Relaxed point defects in Li2Ga4Mg5Te12 (P1)

Each is one defect in a periodic cell, named by the atoms that it adds and removes. Nearby atoms may have rearranged, and its site needn't be the most stable one. Unless it was free, the lattice is the bulk crystal's, which may come from another functional.

Li in place of one Te atom (Ga12Li7Mg15Te35, charge -1), relaxed in r2SCAN:
69
Lattice="-6.0047 5.3809 8.3253 7.1695 9.3527 0.1563 -10.1099 13.1235 -8.1871" pbc="T T T"
Te -8.016 16.477 -6.946
Te -1.882 19.099 -6.363
Te -5.995 20.494 -5.756
Mg -2.961 16.637 -5.428
Te -7.281 13.124 -4.979
Mg -7.124 18.091 -4.864
Te -10.985 14.87 -4.796
Te -0.835 15.084 -4.443
Ga -8.089 10.753 -4.316
Mg -2.089 12.761 -3.639
Mg -5.02 21.976 -3.625
Te -5.014 16.903 -3.539
Te -6.171 9.244 -3.15
Te -9.292 18.279 -2.978
Mg -5.956 14.375 -2.881
Te 0.14 11.275 -2.479
Ga -10.851 15.723 -2.266
Ga 0.041 16.208 -2.28
Te -2.871 20.507 -2.349
Li -0.827 8.875 -1.666
Te -3.956 12.91 -1.612
Te -6.9 22.392 -1.646
Li -3.825 18.137 -1.508
Li -12.86 17.709 -1.402
Te -8.252 14.902 -1.256
Li -8.59 20.366 -1.31
Li -5.329 10.699 -1.037
Te 2.032 14.945 -1.018
Li 4.968 10.648 -0.856
Te 1.171 7.454 -0.554
Ga -9.162 12.61 -0.428
Te -1.795 16.736 -0.395
Ga 0.997 12.616 -0.332
Ga -12.034 21.867 -0.304
Li -9.301 17.311 -0.18
Mg -12.788 14.72 0.059
Mg 0.058 4.984 0.338
Mg -2.879 14.277 0.528
Te -7.24 11.164 0.812
Te 2.924 11.165 0.858
Te -10.196 20.36 0.873
Te -11.151 12.788 1.214
Ga -11.67 17.782 1.317
Te -0.829 12.689 1.514
Ga 2.071 8.717 1.637
Ga -0.867 18.063 1.744
Te -2.095 5.806 1.918
Te -5.094 15.064 2.049
Te -5.881 7.515 2.367
Te -9.264 16.863 2.515
Mg -3.071 3.331 2.882
Mg -6.086 12.625 3.032
Te -0.03 9.153 3.163
Mg -10.076 14.339 3.243
Te -3.022 18.467 3.214
Mg 0.292 14.411 3.423
Te -3.884 11.11 3.853
Ga -0.907 6.794 4.021
Ga -3.89 16.12 4.093
Mg -5.022 8.733 4.732
Te -8.201 12.992 4.768
Te 2.226 13.208 5.03
Te -1.948 14.69 5.249
Mg -9.077 10.42 5.305
Mg 1.177 10.648 5.276
Te -2.816 7.24 5.853
Ga -2.942 12.293 5.957
Te -7.072 8.974 6.552
Te -0.922 11.081 7.154

Li in place of one Te atom (Ga12Li7Mg15Te35, charge -3), relaxed in r2SCAN:
69
Lattice="-6.0047 5.3809 8.3253 7.1695 9.3527 0.1563 -10.1099 13.1235 -8.1871" pbc="T T T"
Te -8.121 16.667 -6.702
Te -2.038 19.029 -6.174
Te -5.863 20.748 -5.75
Te -7.149 13.074 -5.102
Mg -3.036 16.613 -5.133
Mg -6.98 18.352 -4.804
Te -0.821 15.103 -4.402
Te -11.118 15.301 -4.444
Ga -8.027 10.727 -4.265
Mg -1.959 12.725 -3.576
Mg -5.025 22.207 -3.524
Te -5.036 17.024 -3.298
Te -6.097 9.266 -3.127
Mg -5.985 14.451 -2.91
Te -8.996 18.619 -2.875
Te 0.201 11.188 -2.507
Te -2.808 20.661 -2.363
Ga -9.999 16.273 -2.321
Ga 0.038 16.222 -2.225
Li -13.916 18.11 -1.759
Li -0.614 8.772 -1.729
Te -3.959 12.976 -1.72
Te -6.949 22.14 -1.539
Li -3.506 18.183 -1.409
Te 2.104 14.793 -1.27
Li 4.724 10.83 -1.123
Te -8.06 14.969 -1.079
Li -5.388 10.858 -1.031
Li -8.239 19.966 -0.709
Te 1.169 7.241 -0.51
Te -11.916 16.779 -0.459
Ga 1.05 12.526 -0.359
Ga -9.069 12.657 -0.379
Te -1.527 16.771 -0.231
Ga -12.26 21.98 -0.173
Mg -2.845 14.375 0.4
Mg -0.406 4.826 0.547
Li -3.175 6.183 0.463
Mg -5.897 23.675 0.504
Te -7.224 11.237 0.841
Te 2.964 11.216 0.897
Te -10.22 20.54 1.03
Te -0.9 12.617 1.34
Te -11.049 12.687 1.321
Ga 2.038 8.741 1.575
Ga -11.031 18.078 1.701
Te -5.084 15.062 1.957
Ga -7.505 8.628 2.112
Te -4.88 6.675 2.467
Te -8.902 16.808 2.472
Mg -2.963 4.229 2.826
Mg -6.067 12.659 2.972
Te -3.119 18.452 3.049
Te -0.119 8.864 3.05
Mg 0.341 14.149 3.326
Mg -10.005 14.358 3.267
Ga -1.139 6.284 3.756
Te -3.898 11.093 3.761
Ga -3.856 16.159 3.972
Mg -4.835 8.568 4.549
Te -8.17 12.976 4.802
Te 2.102 12.735 4.857
Mg -9 10.307 5.027
Te -1.941 14.641 5.091
Mg 1.018 10.215 5.269
Te -2.731 7.407 5.949
Ga -2.977 12.244 5.923
Te -6.955 8.942 6.314
Te -0.933 11.066 7.181

Li in place of one Te atom (Ga12Li7Mg15Te35, charge -2, atomic moments summing to 0.3 μB), relaxed in r2SCAN:
69
Lattice="-6.0047 5.3809 8.3253 7.1695 9.3527 0.1563 -10.1099 13.1235 -8.1871" pbc="T T T"
Te -8.076 16.599 -6.766
Te -2.041 19.036 -6.212
Te -5.832 20.77 -5.783
Mg -3.02 16.607 -5.187
Te -7.119 13.059 -5.135
Mg -6.947 18.336 -4.879
Te -11.262 15.352 -4.467
Te -0.8 15.113 -4.43
Ga -8.03 10.727 -4.3
Mg -1.958 12.746 -3.587
Mg -5.018 22.187 -3.523
Te -5.026 17.028 -3.357
Te -6.099 9.281 -3.156
Te -9.05 18.614 -3.027
Mg -5.987 14.463 -2.946
Te 0.217 11.237 -2.486
Ga -10.044 16.293 -2.368
Te -2.795 20.674 -2.389
Ga 0.031 16.253 -2.255
Li -0.672 8.849 -1.713
Te -3.959 13.015 -1.735
Te -6.934 22.092 -1.544
Li -14.038 18.148 -1.449
Li -3.514 18.194 -1.448
Te 2.105 14.83 -1.266
Li -5.38 10.885 -1.072
Te -8.094 14.996 -1.149
Li 4.738 10.819 -0.996
Li -8.224 19.876 -0.813
Te 1.251 7.44 -0.535
Te -11.908 16.751 -0.461
Ga -9.069 12.675 -0.399
Ga 1.026 12.586 -0.334
Ga -12.222 21.813 -0.257
Te -1.526 16.791 -0.249
Mg 0.003 5.01 0.311
Mg -2.857 14.404 0.394
Li -3.142 6.149 0.473
Mg -5.888 23.642 0.501
Te -7.203 11.265 0.816
Te 2.961 11.351 1.004
Te -10.17 20.474 0.979
Te -11.034 12.666 1.313
Te -0.937 12.624 1.351
Ga 2.091 8.837 1.658
Ga -10.991 18.028 1.693
Te -5.07 15.071 1.99
Ga -7.473 8.65 2.052
Te -4.854 6.512 2.499
Te -8.864 16.778 2.471
Mg -6.06 12.662 2.975
Te -0.1 8.932 3.052
Te -3.033 18.433 3.06
Mg -3.309 4.088 3.24
Mg -9.992 14.338 3.261
Mg 0.268 14.098 3.387
Ga -1.104 6.265 3.493
Te -3.91 11.064 3.788
Ga -3.85 16.167 4.002
Mg -4.868 8.523 4.542
Te -8.149 12.975 4.815
Mg -8.993 10.326 5.049
Te 1.855 12.789 5.221
Te -1.95 14.662 5.159
Mg 0.998 10.157 5.354
Te -2.745 7.276 5.843
Ga -2.935 12.231 5.908
Te -6.961 8.954 6.387
Te -0.99 10.96 7.216

Li in place of one Ga atom (Ga11Li7Mg15Te36, charge -1, atomic moments summing to 0.6 μB), relaxed in r2SCAN:
69
Lattice="-6.0047 5.3809 8.3253 7.1695 9.3527 0.1563 -10.1099 13.1235 -8.1871" pbc="T T T"
Te -8.03 16.499 -6.896
Te -2.082 18.994 -6.185
Te -5.848 20.641 -5.851
Mg -3.077 16.573 -5.199
Te -7.108 13.05 -5.037
Mg -7.02 18.254 -4.942
Te -10.973 15.033 -4.546
Te -0.84 15.075 -4.43
Ga -8.04 10.699 -4.304
Mg -1.948 12.678 -3.633
Mg -4.942 22.037 -3.614
Te -5.143 16.882 -3.406
Te -6.113 9.232 -3.169
Te -9.078 18.593 -3.122
Mg -5.933 14.287 -2.781
Te 0.228 11.232 -2.475
Te -2.783 20.576 -2.353
Li -9.987 16.187 -2.255
Ga 0.07 16.204 -2.286
Te -3.877 12.804 -1.688
Te -6.899 22.299 -1.662
Li -0.8 8.875 -1.617
Li -3.777 18.201 -1.55
Li -13.951 18.151 -1.51
Li -8.304 20.112 -1.091
Li -5.279 10.646 -1.01
Te -7.986 14.806 -0.987
Te 2.068 14.96 -1.048
Li 4.923 10.723 -0.931
Te 1.221 7.461 -0.538
Ga -9.107 12.589 -0.361
Ga 1.027 12.642 -0.354
Te -11.987 16.751 -0.442
Te -1.777 16.76 -0.431
Ga -12.109 21.831 -0.32
Mg 0.053 5.011 0.342
Mg -2.91 14.297 0.415
Mg -5.885 23.683 0.522
Te -7.188 11.103 0.838
Te 2.967 11.236 0.848
Te -10.154 20.444 0.902
Te -11.089 12.574 1.321
Te -0.884 12.691 1.391
Ga 2.131 8.787 1.628
Ga -11.074 17.998 1.646
Ga -0.838 18.035 1.745
Te -2.109 5.864 1.882
Te -5.076 15.077 2.013
Te -5.871 7.469 2.355
Te -8.92 16.755 2.426
Mg -3.031 3.399 2.892
Mg -6.07 12.65 3.012
Te -0.029 9.233 3.053
Mg -10.028 14.304 3.212
Te -2.986 18.426 3.218
Mg 0.198 14.384 3.307
Te -3.844 11.171 3.807
Ga -0.816 6.857 3.93
Ga -3.84 16.079 4.066
Mg -5.002 8.804 4.653
Te -8.155 13.008 4.786
Te 2.055 13.094 4.856
Te -1.916 14.663 5.233
Mg -9.036 10.425 5.278
Mg 1.136 10.516 5.287
Te -2.798 7.358 5.727
Ga -2.924 12.281 5.958
Te -7.012 9 6.522
Te -0.933 11.026 7.178

Mg in place of one Te atom (Ga12Li6Mg16Te35, charge +2), relaxed in r2SCAN:
69
Lattice="-6.0047 5.3809 8.3253 7.1695 9.3527 0.1563 -10.1099 13.1235 -8.1871" pbc="T T T"
Te -7.728 16.374 -6.911
Te -1.935 18.97 -6.312
Te -5.827 20.631 -5.91
Te -6.967 12.972 -5.291
Mg -2.851 16.55 -5.24
Mg -6.895 18.214 -4.999
Te -10.771 15.005 -4.705
Ga -7.841 10.628 -4.429
Te -0.627 15.094 -4.27
Mg -4.636 21.877 -3.711
Mg -1.941 12.743 -3.572
Te -4.98 16.932 -3.506
Te -9.296 18.579 -3.475
Te -5.963 9.233 -3.142
Mg -5.927 14.369 -3.049
Ga -9.958 16.187 -2.502
Te -2.589 20.493 -2.43
Te 0.251 11.318 -2.335
Te -6.915 22.65 -2.158
Ga 0.173 16.281 -2.111
Te -3.936 13 -1.703
Li -0.843 8.951 -1.585
Li -8.422 20.367 -1.6
Te -1.132 3.545 -1.462
Li -13.895 18.171 -1.511
Li -3.735 18.189 -1.517
Te -7.984 14.973 -1.201
Li -5.204 10.777 -1.05
Te 2.179 14.939 -0.681
Li 4.987 10.508 -0.585
Te -11.786 16.739 -0.625
Te 1.13 7.41 -0.517
Ga -9.057 12.672 -0.508
Ga -11.836 21.829 -0.357
Te -1.717 16.812 -0.315
Ga 1.007 12.606 -0.138
Mg 0.492 4.845 0.236
Mg -5.827 23.669 0.296
Mg -2.944 14.348 0.471
Te -7.114 11.268 0.803
Te -9.84 20.418 0.763
Te 2.903 11.096 1.049
Te -11.047 12.609 1.154
Te -1.002 12.644 1.498
Ga -10.803 17.989 1.551
Ga 2.035 8.646 1.671
Ga -0.883 18.27 1.734
Te -5.037 15.147 2.137
Mg -3.856 5.849 2.286
Te -8.747 16.725 2.451
Te -6.076 7.579 2.732
Te -0.214 9.025 2.932
Mg -6.037 12.709 3.096
Mg -9.957 14.276 3.157
Mg -0.151 14.464 3.363
Te -2.94 18.543 3.366
Ga -1.419 6.616 3.495
Mg 3.802 11.421 3.787
Te -3.895 11.112 3.891
Ga -3.836 16.184 4.185
Te 2.13 13.419 4.583
Te -8.15 12.996 4.84
Mg -5.058 8.873 5.02
Mg 0.801 10.691 4.984
Te -1.993 14.709 5.444
Mg -8.997 10.458 5.482
Te -2.79 7.383 5.789
Ga -2.97 12.283 5.991
Te -0.868 11.142 7.153

Mg in place of one Te atom (Ga12Li6Mg16Te35, charge +4), loosely relaxed in r2SCAN:
69
Lattice="-6.0047 5.3809 8.3253 7.1695 9.3527 0.1563 -10.1099 13.1235 -8.1871" pbc="T T T"
Te -7.919 16.807 -6.955
Te -1.98 19.072 -6.132
Te -5.723 20.714 -5.771
Mg -8.842 14.624 -5.68
Mg -3.024 16.642 -5.192
Te -6.882 12.86 -4.893
Mg -6.841 18.354 -4.833
Te -0.745 15.221 -4.476
Te -11.083 14.988 -4.216
Ga -8.04 10.477 -4.093
Mg -1.25 12.623 -4.106
Te -4.984 16.982 -3.286
Mg -5.015 21.838 -3.348
Te -5.975 9.267 -2.983
Te -9.042 18.525 -3.02
Mg -6.286 14.682 -2.91
Te 0.377 11.226 -2.416
Ga 0.188 16.202 -2.281
Te -2.75 20.511 -2.223
Ga -10.009 16.22 -2.135
Li -13.865 18.096 -1.639
Li -0.802 8.945 -1.469
Te -6.956 22.16 -1.471
Li -3.836 18.222 -1.164
Li 4.944 10.723 -1.024
Te 2.181 14.995 -1.039
Te -8.071 14.909 -0.886
Li -8.132 19.87 -0.822
Te 1.325 7.542 -0.56
Te -11.933 16.7 -0.377
Te -1.658 16.8 -0.408
Ga -11.962 21.856 -0.41
Ga -9.016 12.493 -0.269
Ga 1.16 12.68 -0.317
Li -5.528 8.64 -0.181
Mg -0.001 5.184 0.199
Mg -5.817 23.512 0.643
Te -6.968 11.138 0.781
Te 3.078 11.215 0.852
Mg -2.59 14.58 0.95
Te -10.109 20.479 0.948
Te -0.836 12.556 1.332
Te -10.964 12.516 1.421
Ga 2.215 8.777 1.642
Ga -10.866 18.053 1.623
Ga -0.817 18.172 1.816
Te -2.081 5.861 1.9
Te -5.048 15.12 2.021
Te -5.872 7.494 2.394
Te -8.909 16.695 2.543
Mg -3.069 3.445 2.822
Te 0.077 9.168 3.118
Mg -5.964 12.643 3.06
Te -2.982 18.47 3.239
Mg 0.29 14.288 3.262
Mg -9.96 14.213 3.365
Te -3.702 11.177 3.768
Ga -0.833 6.848 3.945
Ga -3.73 16.079 4.087
Mg -4.917 8.878 4.646
Te 2.114 13.012 4.844
Te -8.009 13.021 4.868
Te -1.804 14.644 5.164
Mg -8.911 10.442 5.266
Mg 1.196 10.454 5.36
Te -2.756 7.341 5.756
Ga -2.842 12.29 5.93
Te -6.928 8.97 6.51
Te -0.85 11.067 7.221

Mg in place of one Te atom (Ga12Li6Mg16Te35, charge -2), loosely relaxed in r2SCAN:
69
Lattice="-6.0047 5.3809 8.3253 7.1695 9.3527 0.1563 -10.1099 13.1235 -8.1871" pbc="T T T"
Te -7.961 16.449 -7.01
Te -1.988 19.117 -6.405
Te -5.912 20.753 -5.892
Mg -3.004 16.629 -5.475
Mg -6.982 18.267 -5.148
Te -7.305 13.19 -4.937
Te -10.989 14.967 -4.771
Te -0.8 15.158 -4.485
Ga -8.151 10.786 -4.35
Te -5 17.012 -3.681
Mg -4.963 22.031 -3.582
Mg -2.061 12.886 -3.526
Te -9.263 18.658 -3.521
Te -6.205 9.325 -3.158
Mg -6.132 14.609 -2.799
Ga -10.579 16.442 -2.564
Te 0.088 11.299 -2.402
Te -2.861 20.559 -2.426
Ga 0.022 16.289 -2.283
Li -3.726 18.171 -1.668
Te -7.03 21.838 -1.693
Li -0.854 8.873 -1.587
Te -4.067 13.098 -1.637
Li -12.805 17.586 -1.367
Te -7.975 16.138 -1.306
Li -8.269 19.334 -1.09
Li -5.492 10.903 -1.027
Ga -8.278 12.922 -0.971
Te 1.998 15.003 -1.045
Li 4.932 10.611 -0.766
Te 1.145 7.421 -0.498
Te -1.78 16.793 -0.366
Ga -12.009 21.755 -0.394
Ga 0.931 12.715 -0.299
Mg -10.269 15.965 0.164
Mg 0.025 4.925 0.378
Mg -2.961 14.391 0.521
Mg -6.12 23.055 0.56
Te 2.868 11.286 0.849
Te -10.11 20.34 0.795
Te -10.665 13.3 0.89
Te -7.188 10.978 1.036
Ga -11.541 18.014 1.443
Te -0.937 12.783 1.493
Ga 2.03 8.837 1.613
Te -2.246 5.839 1.725
Ga -0.752 17.933 1.879
Te -5.143 14.988 2.164
Te -5.86 7.255 2.515
Te -9.19 16.946 2.674
Mg -3.092 3.393 2.896
Te -0.12 9.369 3.026
Mg -6.079 12.495 3.112
Te -2.981 18.361 3.274
Mg -10.032 14.417 3.372
Mg 0.247 14.223 3.589
Ga -1.034 6.998 3.729
Te -3.871 11.021 3.952
Ga -3.929 16.073 4.178
Mg -5.022 8.625 4.79
Te -8.207 12.963 4.846
Te 2.228 12.98 5.124
Mg -9.081 10.377 5.34
Mg 1.17 10.407 5.351
Te -1.995 14.623 5.365
Te -2.789 7.136 5.774
Ga -2.953 12.217 6.047
Te -7.085 8.912 6.582
Te -0.908 10.987 7.194

Mg in place of one Te atom (Ga12Li6Mg16Te35, charge -4), loosely relaxed in r2SCAN:
69
Lattice="-6.0047 5.3809 8.3253 7.1695 9.3527 0.1563 -10.1099 13.1235 -8.1871" pbc="T T T"
Te -8.038 16.483 -6.833
Te -2.077 18.994 -6.055
Te -6.104 20.643 -5.632
Mg -3.057 16.536 -5.096
Te -7.12 12.968 -5.024
Mg -7.076 18.162 -4.835
Te -10.962 14.982 -4.423
Te -0.884 15.004 -4.336
Ga -8.01 10.618 -4.141
Mg -1.955 12.588 -3.513
Mg -5.024 21.996 -3.45
Te -5.115 16.872 -3.297
Te -6.09 9.164 -3.009
Te -9.108 18.545 -2.939
Mg -5.95 14.265 -2.795
Te 0.282 11.051 -2.617
Ga -10.061 16.173 -2.298
Ga 0.1 16.066 -2.171
Te -2.829 20.51 -2.247
Li -13.743 18.182 -1.907
Li -0.668 8.719 -1.695
Te -3.97 12.692 -1.635
Te -6.949 22.337 -1.526
Li -3.587 18.008 -1.375
Te 2.194 14.725 -1.189
Te -8.103 14.882 -1.058
Li -8.425 20.203 -0.967
Li -5.225 10.436 -0.68
Ga 1.108 12.421 -0.501
Te -11.955 16.765 -0.452
Ga -9.088 12.561 -0.289
Te -1.581 16.63 -0.267
Ga -12.087 22.073 -0.235
Te 0.228 7.167 0.22
Mg -0.368 4.358 0.341
Mg -2.842 14.208 0.421
Mg -5.929 23.699 0.61
Te 2.968 10.879 0.657
Te -7.259 11.136 0.919
Te -10.197 20.488 1.019
Te -0.672 12.706 1.329
Te -11.084 12.743 1.383
Mg -2.243 6.284 1.591
Ga -11.019 18.041 1.728
Ga 1.756 8.696 1.833
Te -5.129 15.123 1.781
Te -4.725 7.498 1.921
Ga -0.678 17.862 2.331
Mg -2.849 3.391 2.382
Te -8.903 16.763 2.473
Mg 0.62 14.783 2.819
Mg -6.026 12.709 2.929
Te -3.376 18.664 2.957
Mg -10.025 14.362 3.349
Te -0.058 9.382 3.519
Ga -3.798 16.248 3.738
Te -3.82 11.41 3.847
Ga -1.027 6.835 3.89
Mg -4.707 8.901 4.348
Te 2.267 13.176 4.475
Te -1.701 14.893 4.513
Te -8.146 12.973 4.755
Mg -9.068 10.341 4.948
Mg 1.168 10.811 5.518
Te -2.773 7.527 5.908
Te -6.947 8.883 6.076
Ga -3.211 12.857 6.224
Li -1.337 16.135 6.819
Te -0.872 11.212 7.387

Mg in place of one Te atom (Ga12Li6Mg16Te35, charge -1, atomic moments summing to 0.6 μB), relaxed in r2SCAN:
69
Lattice="-6.0047 5.3809 8.3253 7.1695 9.3527 0.1563 -10.1099 13.1235 -8.1871" pbc="T T T"
Te -7.997 16.524 -6.966
Te -2.195 19.191 -6.262
Te -5.96 20.66 -5.858
Mg -3.113 16.713 -5.246
Te -7.257 13.169 -5.045
Mg -7.045 18.235 -5.003
Te -11.003 14.898 -4.91
Te -0.835 15.232 -4.502
Ga -8.104 10.814 -4.32
Mg -1.956 12.853 -3.637
Mg -4.988 22.025 -3.641
Te -5.107 17.033 -3.415
Te -9.22 18.421 -3.218
Te -6.191 9.358 -3.115
Mg -5.893 14.428 -2.961
Ga -10.647 16.087 -2.584
Te 0.179 11.314 -2.495
Te -2.886 20.567 -2.399
Ga 0.079 16.279 -2.295
Te -3.915 12.957 -1.689
Te -7.021 22.017 -1.732
Li -0.81 8.93 -1.64
Li -3.718 18.198 -1.473
Te -8.16 15.161 -1.433
Li -12.809 17.576 -1.434
Te 2.056 14.994 -1.068
Li -8.453 19.844 -1.057
Li -5.291 10.772 -0.957
Li 4.975 10.653 -0.841
Te 1.159 7.461 -0.558
Ga -8.917 12.714 -0.577
Ga 0.991 12.688 -0.351
Te -1.72 16.762 -0.378
Ga -12.046 21.867 -0.341
Mg -10.386 15.902 0.138
Mg 0.033 4.993 0.332
Mg -2.876 14.326 0.484
Mg -6.407 23.12 0.647
Te 2.903 11.233 0.808
Te -7.169 11.088 0.934
Te -10.171 20.495 0.937
Te -10.998 13.32 1.149
Ga -11.493 18.067 1.324
Te -0.853 12.718 1.472
Ga 2.03 8.801 1.597
Te -2.151 5.829 1.849
Ga -0.706 17.982 1.822
Te -5.07 15.047 2.06
Te -5.787 7.333 2.454
Te -9.094 16.981 2.493
Mg -3.102 3.365 2.834
Te -0.093 9.24 3.081
Mg -6.047 12.603 3.066
Te -2.932 18.444 3.199
Mg -10 14.56 3.45
Mg 0.303 14.285 3.5
Ga -0.917 6.859 3.909
Te -3.865 11.073 3.879
Ga -3.845 16.125 4.079
Mg -4.968 8.668 4.76
Te -8.174 13.022 4.805
Te 2.254 13.044 5.073
Mg -9.035 10.424 5.29
Mg 1.132 10.508 5.295
Te -1.94 14.673 5.275
Te -2.767 7.173 5.853
Ga -2.944 12.282 5.97
Te -7.048 8.964 6.539
Te -0.917 11.063 7.162

Ga in place of one Te atom (Ga13Li6Mg15Te35, charge +1), relaxed in r2SCAN:
69
Lattice="-6.0047 5.3809 8.3253 7.1695 9.3527 0.1563 -10.1099 13.1235 -8.1871" pbc="T T T"
Te -8.111 16.508 -6.903
Te -2.147 19.118 -6.252
Te -5.935 20.685 -5.708
Te -7.209 13.053 -5.167
Mg -3.25 16.705 -5.22
Mg -7.072 18.24 -4.993
Te -10.989 14.835 -4.55
Te -0.804 15.338 -4.64
Ga -8.093 10.729 -4.315
Mg -1.788 12.862 -3.741
Te -5.189 17.008 -3.364
Mg -5.082 21.96 -3.373
Te -6.082 9.384 -3.198
Mg -5.82 14.325 -3.082
Te -9.17 18.407 -3.086
Te 0.28 11.326 -2.562
Ga -10.103 15.968 -2.405
Ga 0.183 16.324 -2.381
Te -2.825 20.517 -2.293
Te -3.781 12.935 -1.849
Li -0.8 9.001 -1.624
Li -14.103 18.115 -1.429
Li -3.812 18.147 -1.394
Te -7.032 21.982 -1.405
Te -7.856 14.878 -1.269
Te 2.106 14.999 -1.14
Li 4.871 10.743 -0.98
Li -5.255 10.848 -1.038
Li -8.4 19.747 -0.889
Ga -8.946 12.652 -0.554
Te 1.177 7.517 -0.528
Te -1.686 16.755 -0.524
Ga 1.062 12.681 -0.389
Ga -12.178 21.864 -0.289
Ga -11.081 16.172 -0.151
Mg 0.015 5.048 0.292
Mg -2.827 14.298 0.369
Te -7.202 11.194 0.836
Te 2.96 11.225 0.854
Te -10.281 20.427 0.944
Te -10.91 13.676 1.006
Mg -6.449 22.5 1.239
Te -0.84 12.656 1.365
Ga -11.158 17.927 1.613
Ga 2.069 8.802 1.658
Ga -0.779 18.02 1.666
Te -2.151 5.773 1.913
Te -5.025 15.093 1.926
Te -5.834 7.442 2.322
Te -8.762 16.998 2.331
Mg -3.04 3.316 2.922
Mg -6.001 12.707 3.025
Te -2.943 18.483 3.093
Te -0.045 9.152 3.198
Mg 0.249 14.324 3.328
Mg -9.799 14.667 3.402
Te -3.832 11.151 3.825
Ga -0.925 6.774 3.966
Ga -3.806 16.126 3.975
Mg -5.007 8.772 4.644
Te -8.107 13.045 4.785
Te 2.082 12.945 4.932
Mg -9.004 10.439 5.192
Te -1.921 14.677 5.182
Mg 1.1 10.385 5.482
Te -2.837 7.259 5.816
Ga -2.959 12.316 5.966
Te -7.032 9.006 6.487
Te -0.996 11.052 7.251

Ga in place of one Te atom (Ga13Li6Mg15Te35, charge +3), loosely relaxed in r2SCAN:
69
Lattice="-6.0047 5.3809 8.3253 7.1695 9.3527 0.1563 -10.1099 13.1235 -8.1871" pbc="T T T"
Te -7.932 16.627 -6.792
Te -2.113 18.895 -6.285
Te -5.761 20.865 -5.911
Te -7.329 12.86 -5.529
Mg -3.195 16.56 -5.255
Mg -6.861 18.499 -4.98
Te -10.913 15.124 -4.572
Te -0.885 15.158 -4.526
Ga -8.094 10.593 -4.393
Mg -1.476 12.57 -4.152
Mg -7.232 15.105 -3.995
Mg -4.939 22.13 -3.568
Te -5.208 16.903 -3.427
Te -6.069 9.323 -3.181
Te -9.085 18.603 -3.103
Te -2.82 20.553 -2.472
Te 0.229 11.212 -2.437
Ga -10.138 16.227 -2.353
Ga 0.092 16.285 -2.437
Te -6.921 22.21 -1.677
Li -0.952 8.875 -1.5
Li -3.969 18.287 -1.492
Li -14.044 18.227 -1.43
Te -8.073 14.938 -1.296
Te 2.059 15.068 -1.117
Li -8.179 19.985 -0.955
Li 4.952 10.761 -0.922
Te 1.217 7.518 -0.577
Ga -9.119 12.624 -0.566
Te -11.991 16.691 -0.572
Te -1.759 16.959 -0.531
Ga 1.078 12.735 -0.436
Li -5.775 8.772 -0.343
Ga -12.055 21.891 -0.285
Mg 0.084 5.069 0.381
Mg -5.889 23.543 0.499
Te -7.085 11.223 0.615
Te 2.948 11.345 0.823
Mg -2.754 14.765 0.76
Te -10.146 20.413 0.853
Te -10.995 12.553 1.226
Te -0.904 12.829 1.297
Ga 2.165 8.868 1.528
Ga -2.16 10.115 1.531
Ga -11.05 17.998 1.547
Ga -0.949 18.31 1.734
Te -2.113 5.983 1.875
Te -5.13 15.181 2.003
Te -5.985 7.639 2.32
Te -8.972 16.676 2.325
Mg -3.024 3.517 2.867
Mg -6.065 12.663 2.879
Te 0.107 9.249 3.202
Mg -10.022 14.23 3.205
Te -3.077 18.543 3.241
Mg 0.238 14.47 3.32
Te -3.794 11.199 3.773
Ga -0.912 6.89 3.987
Ga -3.824 16.138 4.073
Mg -4.998 8.847 4.666
Te -8.064 13.029 4.731
Te 2.095 13.195 4.839
Te -1.892 14.73 5.201
Mg -8.957 10.48 5.272
Mg 1.212 10.65 5.432
Te -2.821 7.406 5.792
Ga -2.855 12.349 5.964
Te -6.968 9.046 6.561
Te -0.912 11.104 7.232

Ga in place of one Te atom (Ga13Li6Mg15Te35, charge +5), loosely relaxed in r2SCAN:
69
Lattice="-6.0047 5.3809 8.3253 7.1695 9.3527 0.1563 -10.1099 13.1235 -8.1871" pbc="T T T"
Te -7.928 16.481 -6.831
Te -2.165 18.897 -6.145
Te -5.694 20.839 -5.81
Te -7.405 12.767 -5.479
Mg -3.147 16.491 -5.511
Mg -7.426 18.788 -5.453
Te -10.873 15.045 -4.467
Ga -8.152 10.558 -4.217
Te -0.936 14.932 -4.234
Mg -7.807 15.061 -4.082
Ga -3.3 13.891 -3.842
Te -4.973 15.774 -3.429
Mg -4.96 22.066 -3.428
Te -9.053 18.523 -3.127
Te -6.184 9.258 -2.969
Te 0.29 11.206 -2.337
Ga -10.188 16.21 -2.253
Te -2.878 20.486 -2.293
Ga 0.07 16.249 -2.056
Li -3.82 17.911 -1.953
Te -6.95 22.245 -1.577
Li -14.09 18.242 -1.405
Li -0.799 8.873 -1.268
Te -8.146 14.933 -1.176
Li -8.08 19.936 -1.06
Te 2.065 15.023 -0.915
Li 5.055 10.695 -0.804
Te -12.023 16.694 -0.485
Te 1.328 7.427 -0.412
Ga -9.174 12.608 -0.39
Te -1.889 16.889 -0.365
Ga -12.058 21.848 -0.394
Ga 1.049 12.692 -0.268
Li -5.488 9.169 -0.087
Mg 0.023 4.975 0.321
Mg -5.946 23.562 0.596
Te -10.111 20.33 0.69
Te -7.172 11.272 0.842
Te 3.018 11.31 0.877
Mg -2.67 14.663 1.027
Te -0.935 12.633 1.408
Te -11.041 12.659 1.434
Ga -11.146 18.068 1.553
Ga 2.205 8.903 1.672
Ga -0.985 18.29 1.818
Te -2.103 5.897 1.873
Te -6.023 7.622 2.341
Te -5.08 15.166 2.302
Mg -3.003 3.47 2.894
Te 0.037 9.238 3.124
Te -9.151 17.073 3.1
Mg -6.116 12.628 3.205
Mg 0.313 14.343 3.289
Mg -6.095 17.646 3.396
Mg -10.102 14.186 3.517
Te -3.075 18.441 3.453
Te -3.776 11.264 3.823
Ga -0.888 6.911 3.933
Ga -3.634 15.998 4.438
Mg -4.959 8.911 4.623
Te 2.148 13.104 4.887
Te -8.116 13.103 5.014
Mg -8.979 10.515 5.444
Mg 1.159 10.555 5.354
Te -1.69 14.585 5.358
Te -2.826 7.356 5.728
Ga -2.863 12.261 6.037
Te -6.959 8.972 6.508
Te -0.873 11.031 7.272
